Relaxed crystal structures

Sc3BN (R-3m), relaxed in r2SCAN:
{"group": "R-3m", "cell": {"a": 3.198, "c": 51.115}, "sites": [["Sc", "6c", 0, 0, 0.0335], ["Sc", "6c", 0, 0, 0.4235], ["Sc", "6c", 0, 0, 0.1951], ["B", "6c", 0, 0, 0.3339], ["N", "6c", 0, 0, 0.1144]]}

Sc3BN (Cmcm), relaxed in r2SCAN:
{"group": "Cmcm", "cell": {"a": 3.35, "b": 27.411, "c": 3.202}, "sites": [["Sc", "4c", 0, 0.0488, 0.25], ["Sc", "4c", 0, 0.3709, 0.25], ["Sc", "4c", 0, 0.2102, 0.25], ["B", "4c", 0, 0.4838, 0.25], ["N", "4c", 0, 0.1299, 0.25]]}

Sc3BN (P-3m1), relaxed in r2SCAN:
{"group": "P-3m1", "cell": {"a": 3.2, "c": 16.889}, "sites": [["Sc", "2c", 0, 0, 0.1034], ["Sc", "2d", "1/3", "2/3", 0.251], ["Sc", "2d", "2/3", "1/3", 0.4224], ["B", "2d", "1/3", "2/3", 0.0024], ["N", "2d", "2/3", "1/3", 0.1858]]}

Sc3BN (R-3m), relaxed in PBEsol:
{"group": "R-3m", "cell": {"a": 3.171, "c": 50.689}, "sites": [["Sc", "6c", 0, 0, 0.0335], ["Sc", "6c", 0, 0, 0.4235], ["Sc", "6c", 0, 0, 0.1951], ["B", "6c", 0, 0, 0.3338], ["N", "6c", 0, 0, 0.1144]]}

Sc3BN (R-3m), relaxed in PBEsol:
{"group": "R-3m", "cell": {"a": 3.171, "c": 101.001}, "sites": [["Sc", "3a", 0, 0, 0], ["Sc", "6c", 0, 0, 0.0339], ["Sc", "6c", 0, 0, 0.2709], ["Sc", "6c", 0, 0, 0.4199], ["Sc", "6c", 0, 0, 0.115], ["Sc", "6c", 0, 0, 0.1942], ["Sc", "3b", 0, 0, 0.5], ["B", "6c", 0, 0, 0.3506], ["B", "6c", 0, 0, 0.3159], ["N", "6c", 0, 0, 0.0745], ["N", "6c", 0, 0, 0.4603]]}

Sc3BN (R-3m), relaxed in r2SCAN:
{"group": "R-3m", "cell": {"a": 3.201, "c": 102.001}, "sites": [["Sc", "6c", 0, 0, 0.3473], ["Sc", "6c", 0, 0, 0.381], ["Sc", "6c", 0, 0, 0.0761], ["Sc", "6c", 0, 0, 0.2332], ["Sc", "6c", 0, 0, 0.4618], ["Sc", "6c", 0, 0, 0.1525], ["B", "6c", 0, 0, 0.0312], ["B", "6c", 0, 0, 0.3027], ["N", "6c", 0, 0, 0.4215], ["N", "6c", 0, 0, 0.1928]]}

Lu3BN (R-3m), relaxed in r2SCAN:
{"group": "R-3m", "cell": {"a": 3.334, "c": 53.946}, "sites": [["Lu", "6c", 0, 0, 0.0333], ["Lu", "6c", 0, 0, 0.4228], ["Lu", "6c", 0, 0, 0.1948], ["B", "6c", 0, 0, 0.334], ["N", "6c", 0, 0, 0.1145]]}
